Relaxed structures: Nb3Al

Shear strain was applied to Nb3Al between [110] and [001]. The strain is the decrease of the right angle between them, in hundredths of a radian. Only the atoms relaxed in the strained cells.

Nb3Al (P4/mmm), +1.5% shear strain between [110] and [001], relaxed in r2SCAN (VASP):
{"group": "C2/m", "cell": {"a": 4.799, "b": 4.799, "c": 6.048, "beta": 90.86}, "sites": [["Al", "2c", 0, 0, 0.5], ["Nb", "2a", 0, 0, 0], ["Nb", "4i", 0.0015, 0.5, 0.7471]]}

Nb3Al (P4/mmm), +1.5% shear strain between [110] and [001], relaxed in PBEsol (GPAW):
{"group": "C2/m", "cell": {"a": 4.758, "b": 4.758, "c": 6.014, "beta": 90.86}, "sites": [["Al", "2c", 0, 0, 0.5], ["Nb", "2a", 0, 0, 0], ["Nb", "4i", 0.0014, 0.5, 0.7492]]}

Nb3Al (P4/mmm), +3% shear strain between [110] and [001], relaxed in r2SCAN (VASP):
{"group": "C2/m", "cell": {"a": 4.8, "b": 4.799, "c": 6.049, "beta": 91.72}, "sites": [["Al", "2c", 0, 0, 0.5], ["Nb", "2a", 0, 0, 0], ["Nb", "4i", 0.0029, 0.5, 0.7471]]}

Nb3Al (P4/mmm), +3% shear strain between [110] and [001], relaxed in PBEsol (GPAW):
{"group": "C2/m", "cell": {"a": 4.759, "b": 4.758, "c": 6.015, "beta": 91.72}, "sites": [["Al", "2c", 0, 0, 0.5], ["Nb", "2a", 0, 0, 0], ["Nb", "4i", 0.0027, 0.5, 0.7491]]}

Nb3Al (P4/mmm), +4.5% shear strain between [110] and [001], relaxed in r2SCAN (VASP):
{"group": "C2/m", "cell": {"a": 4.801, "b": 4.799, "c": 6.049, "beta": 92.58}, "sites": [["Al", "2c", 0, 0, 0.5], ["Nb", "2a", 0, 0, 0], ["Nb", "4i", 0.0039, 0.5, 0.747]]}

Nb3Al (P4/mmm), +4.5% shear strain between [110] and [001], relaxed in PBEsol (GPAW):
{"group": "C2/m", "cell": {"a": 4.759, "b": 4.758, "c": 6.016, "beta": 92.58}, "sites": [["Al", "2c", 0, 0, 0.5], ["Nb", "2a", 0, 0, 0], ["Nb", "4i", 0.0038, 0.5, 0.749]]}
